Relaxed point defects in Cs2SiP2 (Ibam)

Each is one defect in a periodic cell, named by the atoms that it adds and removes. Nearby atoms may have rearranged, and its site needn't be the most stable one. Unless it was free, the lattice is the bulk crystal's, which may come from another functional.

Cs in place of one P atom (Cs21P19Si10, charge +2), loosely relaxed in r2SCAN:
50
Lattice="-3.7734 7.1503 9.2926 3.7734 7.1503 -9.2926 -11.3202 7.1503 -3.0975" pbc="T T T"
Si -7.354 14.798 -10.703
P -6.377 13.282 -9.278
P -8.811 15.618 -9.155
Si -7.592 14.384 -7.685
Cs -8.901 9.546 -6.502
Cs -5.11 12.256 -6.296
P -5.035 8.404 -6.162
Cs -1.303 9.272 -6.196
P -8.698 13.055 -6.188
P -6.5 15.583 -6.087
Si -3.883 7.165 -4.631
Si -7.606 14.266 -4.609
Cs -8.422 7.626 -3.477
Cs -2.634 12.105 -3.279
Cs -1.285 5.064 -3.121
P -5.111 6.038 -3.071
P -2.632 8.301 -3.096
Cs 1.157 9.222 -3.07
Cs -10.012 11.989 -3.09
P -6.363 13.166 -3.054
P -8.936 15.25 -3.064
Cs -5.123 16.508 -3.056
Cs -5.685 9.756 -3.022
Cs -8.9 18.577 -2.804
Si -3.845 7.148 -1.541
Si -7.615 14.266 -1.505
Cs -2.548 2.028 0.024
P -2.714 5.882 -0.03
P -4.921 8.422 0.018
Cs -1.315 9.263 -0.044
P -8.718 13.038 0.045
P -0.665 13.233 0.042
P -6.53 15.575 0.018
Cs -10.131 16.276 0.016
Cs -6.302 5.063 0.067
Cs -5.073 12.267 0.098
Cs -8.712 9.399 0.286
Si -3.785 7.152 1.512
Si -7.64 14.323 1.584
Cs -1.215 4.992 2.981
P -2.605 8.4 3.02
Cs -2.397 12.328 2.968
P -4.91 5.955 3.097
Cs -10.117 12.137 3.105
P -6.511 13.097 3.128
Cs -6.226 9.336 3.168
Si -3.703 7.171 4.54
P -2.56 5.857 6.068
P -4.862 8.375 6.16
Si -3.975 6.819 7.384

Cs in place of one P atom (Cs21P19Si10, charge +4), relaxed in r2SCAN:
50
Lattice="-3.7734 7.1503 9.2926 3.7734 7.1503 -9.2926 -11.3202 7.1503 -3.0975" pbc="T T T"
Si -7.66 14.129 -10.45
Cs 1.109 9.106 -9.262
P -8.709 15.58 -9.273
P -6.261 13.169 -9.172
Si -7.505 14.405 -7.632
Cs -8.668 9.404 -6.437
P -8.634 13.053 -6.253
P -4.967 8.463 -6.21
Cs -1.415 9.376 -6.221
Cs -4.96 12.32 -6.168
P -6.523 15.688 -6.089
Si -3.866 7.191 -4.662
Si -7.608 14.299 -4.632
Cs -8.548 18.42 -3.493
P -5.107 6.032 -3.122
P -2.655 8.308 -3.079
Cs 1.007 9.053 -3.146
Cs -5.641 9.816 -3.146
Cs -9.995 11.991 -3.146
Cs -2.515 12.124 -3.11
P -6.35 13.21 -3.102
P -8.994 15.21 -3.112
Cs -5.022 16.477 -3.06
Cs -1.449 5.039 -3.012
Cs -8.318 7.6 -2.838
Si -7.614 14.293 -1.553
Si -3.915 7.164 -1.545
Cs -10.019 16.497 -0.099
Cs -6.298 4.953 0.042
P -2.813 5.909 0.004
P -5.063 8.411 -0.008
Cs -1.337 9.227 -0.008
P -8.759 13.118 -0.006
P -0.38 13.108 0.013
P -6.477 15.557 -0.039
Cs -5.197 12.184 0.062
Cs -8.819 9.562 0.325
Si -3.888 7.204 1.526
Si -7.614 14.356 1.539
Cs -1.249 5.122 2.937
P -2.68 8.472 3.023
Cs -10.056 12.311 2.973
P -6.491 13.125 3.1
P -4.974 6.016 3.157
Cs -6.312 9.346 3.176
Cs -2.792 12.178 3.188
Si -3.734 7.247 4.552
P -2.56 5.9 6.053
P -4.828 8.477 6.237
Si -3.816 6.984 7.396

Cs in place of one P atom (Cs21P19Si10, charge -2), loosely relaxed in r2SCAN:
50
Lattice="-3.7734 7.1503 9.2926 3.7734 7.1503 -9.2926 -11.3202 7.1503 -3.0975" pbc="T T T"
Si -7.408 14.453 -10.82
P -6.453 13.009 -9.175
P -8.737 15.506 -9.192
Si -7.579 14.285 -7.675
Cs -9.173 9.504 -6.408
Cs -1.241 9.282 -6.188
Cs -5.052 12.216 -6.177
P -4.95 8.382 -6.118
P -8.733 13.069 -6.117
P -6.42 15.529 -6.145
Si -3.752 7.135 -4.623
Si -7.567 14.31 -4.589
Cs -8.128 7.642 -3.487
Cs -1.179 4.981 -3.13
P -4.882 5.905 -3.098
P -2.481 8.264 -3.096
Cs 1.248 9.236 -3.096
Cs -5.033 16.506 -3.085
Cs -5.479 9.86 -3.028
Cs -10.01 12.14 -3.033
Cs -2.407 12.263 -3.033
P -6.33 13.225 -3.014
P -8.78 15.458 -3.035
Cs -9.522 18.784 -2.981
Si -3.737 7.089 -1.574
Si -7.56 14.353 -1.48
Cs -6.431 5.055 -0.095
P -4.908 8.365 -0.068
Cs -2.449 2.154 0.029
P -2.667 5.844 -0.034
Cs -1.344 9.197 0.007
P -1.154 13.299 -0.034
P -6.469 15.623 0.047
Cs -8.914 9.326 0.063
Cs -5.037 12.314 0.062
P -8.69 13.069 0.075
Cs -10.19 16.296 0.138
Si -3.822 7.088 1.479
Si -7.574 14.328 1.599
P -4.986 5.859 2.985
P -2.707 8.331 3.018
Cs -6.326 9.294 2.997
Cs -2.411 12.225 2.995
Cs -1.258 5.033 3.096
P -6.405 13.084 3.113
Cs -10.137 12.136 3.156
Si -3.878 7.1 4.555
P -5.12 8.333 5.988
P -2.711 5.912 6.1
Si -3.779 7.382 7.635

Cs in place of one P atom (Cs21P19Si10, charge +1, atomic moments summing to 0.4 μB), relaxed in r2SCAN:
50
Lattice="-3.7734 7.1503 9.2926 3.7734 7.1503 -9.2926 -11.3202 7.1503 -3.0975" pbc="T T T"
Si -7.483 14.372 -10.871
P -6.448 13.04 -9.267
P -8.638 15.609 -9.298
Si -7.557 14.335 -7.75
Cs -9.127 9.605 -6.45
Cs -1.302 9.267 -6.206
Cs -5.026 12.249 -6.199
P -8.752 13.137 -6.209
P -6.427 15.524 -6.165
P -4.983 8.354 -6.104
Si -3.771 7.1 -4.623
Si -7.609 14.308 -4.639
Cs -7.951 7.597 -3.683
Cs 1.24 9.285 -3.163
Cs -1.306 4.921 -3.134
P -4.901 5.886 -3.072
P -2.482 8.206 -3.087
Cs -10.142 12.19 -3.088
Cs -2.334 12.19 -3.072
P -6.472 13.113 -3.072
P -8.821 15.438 -3.082
Cs -5.082 16.403 -3.068
Cs -5.361 9.858 -2.98
Cs -9.448 18.769 -2.988
Si -3.737 7.076 -1.531
Si -7.634 14.3 -1.515
Cs -2.566 2.165 0.021
Cs -6.34 5.008 -0.009
P -2.621 5.882 0.034
P -4.917 8.333 -0.027
Cs -1.346 9.256 0.013
Cs -5.056 12.297 0.045
P -8.745 13.055 0.033
P -1.21 13.218 -0.006
P -6.534 15.566 0.029
Cs -8.815 9.286 0.058
Cs -12.577 12.234 0.078
Cs -10.153 16.336 0.108
Si -3.791 7.115 1.545
Si -7.627 14.301 1.581
Cs -2.543 12.35 3.029
P -4.89 5.894 3.112
P -2.699 8.419 3.057
Cs -6.302 9.271 3.067
Cs -10.02 12.042 3.116
P -6.455 13.063 3.083
Si -3.795 7.195 4.641
P -5.053 8.378 6.123
P -2.586 6.074 6.245
Si -3.836 7.314 7.754

Cs in place of one P atom (Cs21P19Si10, charge +3, atomic moments summing to 0.4 μB), loosely relaxed in r2SCAN:
50
Lattice="-3.7734 7.1503 9.2926 3.7734 7.1503 -9.2926 -11.3202 7.1503 -3.0975" pbc="T T T"
Si -7.683 14.023 -10.451
Cs 1.186 9.073 -9.297
P -8.698 15.522 -9.272
P -6.275 13.115 -9.122
Si -7.522 14.373 -7.618
Cs -8.674 9.367 -6.451
P -4.931 8.474 -6.23
Cs -1.383 9.384 -6.245
P -8.653 13.044 -6.218
Cs -4.908 12.344 -6.107
P -6.552 15.686 -6.08
Si -3.847 7.193 -4.68
Si -7.62 14.299 -4.615
Cs -8.629 18.474 -3.584
P -5.105 6.034 -3.158
Cs 0.999 9.056 -3.159
Cs -5.636 9.818 -3.182
P -2.646 8.306 -3.093
Cs -10.045 12.013 -3.147
P -6.364 13.2 -3.092
P -8.985 15.239 -3.093
Cs -5.012 16.481 -3.069
Cs -1.482 4.99 -3.023
Cs -2.373 12.207 -3.013
Cs -8.307 7.599 -2.692
Si -3.917 7.158 -1.572
Si -7.61 14.295 -1.549
Cs -10.014 16.5 -0.091
Cs -6.308 4.937 0.007
P -2.814 5.9 -0.026
P -5.079 8.395 -0.042
Cs -1.348 9.232 -0.002
Cs -5.153 12.178 0.041
P -8.746 13.113 -0.004
P -0.474 13.129 -0.01
P -6.452 15.55 -0.046
Cs -8.855 9.567 0.365
Si -3.903 7.181 1.501
Si -7.588 14.354 1.529
Cs -1.298 5.107 2.969
P -2.712 8.442 2.999
Cs -10.084 12.361 2.967
P -4.988 5.985 3.112
P -6.473 13.118 3.086
Cs -6.29 9.341 3.151
Cs -2.8 12.128 3.228
Si -3.778 7.224 4.56
P -2.582 5.956 6.068
P -4.916 8.445 6.155
Si -3.611 7.273 7.512

Cs in place of one P atom (Cs21P19Si10, charge -1, atomic moments summing to 0.2 μB), loosely relaxed in r2SCAN:
50
Lattice="-3.7734 7.1503 9.2926 3.7734 7.1503 -9.2926 -11.3202 7.1503 -3.0975" pbc="T T T"
Si -7.413 14.439 -10.804
P -6.483 12.983 -9.164
P -8.731 15.522 -9.187
Si -7.593 14.284 -7.671
Cs -9.147 9.524 -6.4
Cs -1.22 9.274 -6.195
Cs -5.031 12.231 -6.166
P -4.931 8.383 -6.122
P -8.741 13.094 -6.097
P -6.441 15.528 -6.128
Si -3.746 7.124 -4.635
Si -7.575 14.316 -4.578
Cs -8.138 7.641 -3.486
Cs -1.211 4.942 -3.122
P -4.898 5.911 -3.116
P -2.478 8.242 -3.103
Cs 1.253 9.263 -3.103
Cs -5.031 16.483 -3.068
Cs -5.498 9.867 -3.046
Cs -10.021 12.101 -3.03
Cs -2.381 12.229 -3.039
P -6.337 13.222 -3.021
P -8.801 15.444 -3.028
Cs -9.52 18.779 -2.965
Si -3.745 7.095 -1.58
Si -7.569 14.338 -1.486
Cs -6.409 5.045 -0.083
P -4.917 8.353 -0.074
Cs -2.416 2.161 0.019
P -2.648 5.868 -0.034
Cs -1.337 9.212 0.002
Cs -5.015 12.291 0.048
P -1.137 13.287 -0.026
Cs -8.9 9.306 0.061
P -8.688 13.078 0.061
P -6.476 15.598 0.054
Cs -10.179 16.313 0.132
Si -3.824 7.09 1.48
Si -7.575 14.325 1.595
P -4.964 5.853 2.996
P -2.716 8.356 3.001
Cs -6.326 9.28 2.989
Cs -2.441 12.271 2.999
Cs -1.284 5.036 3.109
Cs -10.112 12.143 3.136
P -6.409 13.075 3.093
Si -3.868 7.128 4.552
P -5.149 8.326 5.975
P -2.69 5.974 6.122
Si -3.804 7.402 7.64

One Cs vacancy (Cs39P40Si20, charge -1), relaxed in r2SCAN:
99
Lattice="-7.5468 14.3006 0 11.3202 7.1503 -9.2926 -15.0935 0 -6.195" pbc="T T T"
Si -3.779 7.111 -13.947
Si -7.605 14.306 -13.941
Cs -4.795 12.267 -12.655
Cs -1.35 9.376 -12.486
P -2.631 5.901 -12.389
P -4.907 8.354 -12.394
P 2.641 8.39 -12.396
Cs -8.783 9.273 -12.396
P -8.702 13.061 -12.382
P -1.112 13.057 -12.367
P -6.445 15.536 -12.404
Cs -10.088 16.416 -12.375
Cs -2.499 16.401 -12.401
Cs -13.852 19.318 -12.382
Cs -6.299 19.34 -12.399
Si -7.545 14.284 -10.85
Si -3.763 7.136 -10.845
Si -11.315 7.155 -10.839
Si 3.77 7.155 -10.847
Si -15.094 14.304 -10.833
Si 0.007 14.302 -10.841
Cs -8.813 5.041 -9.281
Cs -1.241 5.023 -9.285
P -12.434 5.91 -9.313
P -4.887 5.905 -9.287
P 2.642 5.92 -9.296
P -10.198 8.383 -9.281
P -2.633 8.374 -9.299
P 4.897 8.393 -9.301
Cs -13.82 9.252 -9.271
Cs -6.281 9.279 -9.31
Cs 1.225 9.267 -9.324
Cs 8.891 9.32 -9.292
Cs -10.06 12.164 -9.287
Cs -2.523 12.186 -9.309
Cs 4.983 12.169 -9.295
P -13.968 13.066 -9.285
P -6.405 13.054 -9.315
P 1.137 13.075 -9.275
P -16.222 15.54 -9.286
P -8.668 15.523 -9.289
P -1.126 15.543 -9.283
P 6.367 15.559 -9.293
Cs -12.571 16.42 -9.273
Cs -5.025 16.414 -9.308
Cs 2.521 16.415 -9.3
Cs -1.251 19.342 -9.299
P 2.616 20.182 -9.296
Si -7.531 14.284 -7.753
Si -11.348 7.114 -7.729
Si -3.754 7.14 -7.737
Si 3.772 7.159 -7.748
Si -15.096 14.306 -7.737
Si 0.001 14.309 -7.737
P -13.971 1.183 -6.199
Cs -10.119 2.15 -6.196
Cs -6.308 5.042 -6.198
Cs 1.248 5.035 -6.179
P -17.87 5.889 -6.197
P -10.162 5.918 -6.194
P -2.631 5.905 -6.173
P 4.909 5.925 -6.207
P -12.47 8.361 -6.193
P -4.888 8.38 -6.201
P 2.645 8.395 -6.202
Cs -16.304 9.155 -6.189
Cs -8.831 9.245 -6.206
Cs -1.25 9.269 -6.179
Cs -20.104 12.164 -6.198
Cs -12.587 12.168 -6.196
Cs -5.016 12.167 -6.206
Cs 2.517 12.179 -6.185
P -8.663 13.05 -6.205
P -16.221 13.064 -6.193
P -1.126 13.07 -6.19
P -13.972 15.545 -6.191
P -6.404 15.515 -6.193
P 1.128 15.541 -6.182
Cs -10.04 16.434 -6.17
Cs -2.546 16.417 -6.163
Si -11.349 7.112 -4.659
Si -3.767 7.142 -4.639
Si -15.096 14.306 -4.647
Si -7.54 14.282 -4.648
Cs -5.007 2.131 -3.087
Cs -8.814 5.038 -3.111
P -4.925 5.918 -3.11
P -10.196 8.378 -3.108
P -2.672 8.397 -3.082
Cs -6.325 9.263 -3.121
Cs -10.067 12.157 -3.111
Cs -2.527 12.194 -3.089
P -13.966 13.067 -3.1
P -6.404 13.054 -3.102
P -8.687 15.501 -3.101
Cs 2.418 2.227 -3.012
Cs -1.024 5.126 -2.836
Si -3.829 7.16 -1.549
Si -7.556 14.262 -1.548

Si in place of one P atom (Cs40P39Si21, charge -1), relaxed in r2SCAN:
100
Lattice="-7.5468 14.3006 0 11.3202 7.1503 -9.2926 -15.0935 0 -6.195" pbc="T T T"
Si -3.753 7.188 -13.937
Si -7.554 14.296 -13.947
P 2.65 8.388 -12.392
Cs -8.784 9.24 -12.395
Cs -1.287 9.248 -12.37
Cs -5.037 12.133 -12.421
P -8.686 13.059 -12.408
P -1.125 13.088 -12.394
P -6.411 15.522 -12.404
Cs -10.065 16.424 -12.409
Cs -2.53 16.431 -12.385
Cs -13.827 19.33 -12.413
Cs -6.331 19.372 -12.403
P -2.694 5.877 -12.336
P -4.954 8.342 -12.332
Si -7.55 14.289 -10.863
Si -3.812 7.118 -10.805
Si 3.765 7.148 -10.842
Si -15.094 14.294 -10.835
Si 0 14.31 -10.838
Cs -8.796 5.036 -9.297
Cs -1.264 5.018 -9.264
P -12.446 5.933 -9.287
P 2.633 5.911 -9.295
P -10.187 8.399 -9.304
P -2.667 8.358 -9.257
P 4.881 8.387 -9.29
Cs 1.224 9.247 -9.3
Cs -13.857 9.269 -9.291
Cs -6.304 9.261 -9.258
Cs 8.817 9.253 -9.295
Cs -10.087 12.165 -9.329
Cs -2.52 12.176 -9.304
Cs 5.014 12.159 -9.301
P -13.959 13.06 -9.291
P -6.42 13.054 -9.322
P 1.128 13.072 -9.291
P -16.214 15.533 -9.288
P -8.684 15.526 -9.325
P -1.139 15.534 -9.286
P 6.408 15.531 -9.294
Cs -12.573 16.416 -9.297
Cs -5.03 16.424 -9.308
Cs 2.507 16.429 -9.284
Cs -1.246 19.36 -9.286
P 2.641 20.234 -9.294
P -4.935 5.889 -9.239
Si -7.564 14.282 -7.776
Si -3.792 7.127 -7.712
Si 3.758 7.148 -7.745
Si -11.31 7.175 -7.744
Si -15.086 14.295 -7.739
Si -0.005 14.301 -7.741
P -8.705 13.042 -6.252
Si -13.889 1.356 -6.195
Cs -10.064 2.154 -6.198
Cs -6.315 5.01 -6.164
Cs 1.252 5.026 -6.186
Cs -13.856 5.137 -6.193
P -17.746 5.911 -6.194
P -2.648 5.901 -6.164
P 4.889 5.916 -6.195
P -10.172 5.956 -6.194
P -12.424 8.428 -6.195
P -4.91 8.372 -6.165
P 2.629 8.385 -6.198
Cs -16.352 9.287 -6.19
Cs -8.785 9.286 -6.183
Cs -1.26 9.266 -6.174
Cs -20.159 12.213 -6.194
Cs -12.543 12.2 -6.181
Cs -5.039 12.166 -6.224
Cs 2.523 12.182 -6.2
P -16.207 13.055 -6.194
P -1.131 13.062 -6.192
P -13.952 15.526 -6.191
P -6.437 15.509 -6.228
P 1.126 15.528 -6.191
Cs -10.081 16.415 -6.232
Cs -2.538 16.41 -6.188
Si -7.584 14.269 -4.683
Si -3.775 7.138 -4.624
Si -11.31 7.177 -4.645
Si 3.768 7.159 -4.647
Si -15.09 14.297 -4.645
P -8.727 15.495 -3.159
Cs -5.01 2.089 -3.089
Cs -8.814 5.025 -3.095
Cs -1.264 4.984 -3.069
P -4.911 5.907 -3.083
P -10.182 8.396 -3.084
P -2.638 8.37 -3.082
Cs -6.289 9.269 -3.083
Cs -10.052 12.183 -3.077
Cs -2.556 12.221 -3.088
P -6.468 13.029 -3.15
P -13.971 13.06 -3.091
Cs -5.057 16.4 -3.114
Si -7.529 14.341 -1.552
Si -3.78 7.143 -1.542
